Relaxed crystal structures

NiCoO4 (P2/m), relaxed in r2SCAN:
{"group": "P2/m", "cell": {"a": 4.843, "b": 2.785, "c": 4.538, "beta": 90.14}, "sites": [["Co", "1a", 0, 0, 0], ["Ni", "1e", 0.5, 0.5, 0], ["O", "2m", 0.3343, 0, 0.2055], ["O", "2n", 0.8329, 0.5, 0.2034]]}

CoPtO4 (P2/m), relaxed in r2SCAN:
{"group": "P2/m", "cell": {"a": 4.482, "b": 2.998, "c": 4.305, "beta": 89.62}, "sites": [["Co", "1a", 0, 0, 0], ["Pt", "1h", 0.5, 0.5, 0.5], ["O", "2m", 0.3247, 0, 0.2674], ["O", "2n", 0.1593, 0.5, 0.7884]]}

CoGeO4 (Cmmm), relaxed in r2SCAN:
{"group": "Cmmm", "cell": {"a": 6.141, "b": 6.179, "c": 2.848}, "sites": [["Co", "2a", 0, 0, 0], ["Ge", "2c", 0.5, 0, 0.5], ["O", "4g", 0.3053, 0, 0], ["O", "4j", 0, 0.1897, 0.5]]}

CoPdO4 (P2/m), relaxed in r2SCAN:
{"group": "P2/m", "cell": {"a": 4.499, "b": 2.956, "c": 4.261, "beta": 90.36}, "sites": [["Co", "1a", 0, 0, 0], ["Pd", "1h", 0.5, 0.5, 0.5], ["O", "2m", 0.3305, 0, 0.251], ["O", "2n", 0.1472, 0.5, 0.7784]]}

CoPtO4 (Pmn21), relaxed in r2SCAN:
{"group": "Pmn2_1", "cell": {"a": 3.003, "b": 8.996, "c": 4.281}, "sites": [["Co", "2a", 0, 0.8874, 0], ["Pt", "2a", 0, 0.3638, -0.0066], ["O", "2a", 0, 0.035, 0.2874], ["O", "2a", 0, 0.724, 0.7286], ["O", "2a", 0, 0.1937, 0.7097], ["O", "2a", 0, 0.5484, 0.2543]]}

NiCoS4 (P2/m), relaxed in r2SCAN:
{"group": "P2/m", "cell": {"a": 4.579, "b": 3.513, "c": 5.605, "beta": 90.07}, "sites": [["Co", "1a", 0, 0, 0], ["Ni", "1h", 0.5, 0.5, 0.5], ["S", "2m", 0.1777, 0, 0.3836], ["S", "2n", 0.3127, 0.5, 0.8941]]}
